Relaxed surfaces of Zn7Cu4Rh4Ge2Pd (P4/mmm)

Miller indices refer to the conventional cell with roughly a = 2.9 Å, c = 27.2 Å. A slab's termination, or an adsorbate's site, needn't be the most stable one. Unless it was free, the lattice is the bulk crystal's, which may come from another functional.

A (110) slab with H added as an adsorbate (Cu32Ge16HPd8Rh32Zn56), relaxed in RPBE with the first 72 atoms held:
145
Lattice="8.4858 0 0 0 28.1006 0 0 0 20.7044" pbc="T T F"
Ge 0 9.369 5.558
Ge 4.243 9.369 5.558
Ge 0 18.731 5.558
Ge 4.243 18.731 5.558
Zn 0 6.352 5.813
Zn 4.243 6.352 5.813
Zn 0 12.433 5.79
Zn 4.243 12.433 5.79
Zn 0 15.667 5.79
Zn 4.243 15.667 5.79
Zn 0 21.749 5.813
Zn 4.243 21.749 5.813
Rh 2.121 10.802 5.931
Rh 6.364 10.802 5.931
Pd 2.121 14.05 5.882
Pd 6.364 14.05 5.882
Rh 2.121 17.299 5.931
Rh 6.364 17.299 5.931
Zn 0 3.266 6.023
Zn 4.243 3.266 6.023
Cu 2.121 4.85 6.037
Cu 6.364 4.85 6.037
Rh 2.121 7.955 5.958
Rh 6.364 7.955 5.958
Rh 2.121 20.146 5.958
Rh 6.364 20.146 5.958
Cu 2.121 23.251 6.037
Cu 6.364 23.251 6.037
Zn 0 24.835 6.023
Zn 4.243 24.835 6.023
Zn 0 0 6.097
Zn 4.243 0 6.097
Cu 2.121 1.675 6.21
Cu 6.364 1.675 6.21
Cu 2.121 26.425 6.21
Cu 6.364 26.425 6.21
Zn 2.121 6.393 8.04
Zn 6.364 6.393 8.04
Ge 2.121 9.443 7.984
Ge 6.364 9.443 7.984
Zn 2.121 12.482 7.99
Zn 6.364 12.482 7.99
Pd 0 14.05 8.03
Pd 4.243 14.05 8.03
Zn 2.121 15.618 7.99
Zn 6.364 15.618 7.99
Ge 2.121 18.657 7.984
Ge 6.364 18.657 7.984
Zn 2.121 21.708 8.04
Zn 6.364 21.708 8.04
Zn 2.121 0 8.115
Zn 6.364 0 8.115
Cu 0 1.664 8.126
Cu 4.243 1.664 8.126
Zn 2.121 3.34 8.118
Zn 6.364 3.34 8.118
Cu 0 4.939 8.061
Cu 4.243 4.939 8.061
Rh 0 8.01 8.065
Rh 4.243 8.01 8.065
Rh 0 10.904 8.068
Rh 4.243 10.904 8.068
Rh 0 17.197 8.068
Rh 4.243 17.197 8.068
Rh 0 20.09 8.065
Rh 4.243 20.09 8.065
Cu 0 23.162 8.061
Cu 4.243 23.162 8.061
Zn 2.121 24.761 8.118
Zn 6.364 24.761 8.118
Cu 0 26.437 8.126
Cu 4.243 26.437 8.126
Zn 4.242 0 10.112
Zn 8.482 0 10.112
Cu 2.119 1.661 10.094
Cu 6.364 1.664 10.094
Zn 4.241 3.328 10.092
Zn 8.484 3.328 10.091
Cu 2.12 4.92 10.145
Cu 6.362 4.921 10.145
Rh 2.121 8.011 10.14
Rh 6.364 8.006 10.142
Rh 2.116 10.913 10.149
Rh 6.361 10.903 10.136
Pd 2.132 14.05 10.141
Rh 2.116 17.187 10.149
Rh 6.361 17.198 10.136
Rh 2.121 20.09 10.14
Rh 6.364 20.095 10.142
Cu 2.12 23.18 10.145
Cu 6.362 23.18 10.145
Zn 4.241 24.773 10.092
Zn 8.484 24.773 10.091
Cu 2.119 26.44 10.094
Cu 6.364 26.437 10.094
Zn -0.001 6.385 10.166
Zn 4.241 6.384 10.17
Ge -0.001 9.444 10.223
Ge 4.241 9.452 10.221
Zn 0.005 12.487 10.209
Zn 4.248 12.493 10.209
Pd 6.398 14.05 10.18
Zn 0.005 15.614 10.209
Zn 4.248 15.608 10.209
Ge 4.241 18.649 10.221
Ge -0.001 18.656 10.223
Zn -0.001 21.716 10.166
Zn 4.241 21.717 10.17
Cu 4.239 1.671 12.016
Cu 8.481 1.67 12.016
Cu 4.239 26.43 12.016
Cu 8.481 26.43 12.016
Zn 2.118 0 12.131
Zn 6.359 0 12.129
Zn 2.117 3.248 12.203
Zn 6.361 3.251 12.204
Cu 4.238 4.827 12.172
Cu 8.483 4.836 12.166
Rh 4.241 7.971 12.243
Rh 8.48 7.957 12.246
Rh 4.241 20.129 12.243
Rh 8.48 20.144 12.246
Cu 4.238 23.274 12.172
Cu 8.483 23.265 12.166
Zn 6.361 24.85 12.204
Zn 2.117 24.852 12.203
Rh 4.215 10.831 12.271
Rh 8.469 10.811 12.266
Pd 4.257 14.05 12.312
Rh 4.215 17.269 12.271
Rh 8.469 17.29 12.266
Zn 2.124 6.34 12.382
Zn 6.355 6.337 12.384
Zn 6.352 12.434 12.443
Pd 8.454 14.05 12.376
Zn 6.352 15.667 12.443
Zn 2.124 21.761 12.382
Zn 6.355 21.764 12.384
Zn 2.099 12.483 12.459
Zn 2.099 15.618 12.459
Ge 2.114 9.382 12.63
Ge 6.349 9.384 12.644
Ge 2.114 18.719 12.63
Ge 6.349 18.716 12.644
H 0.834 14.05 13.762
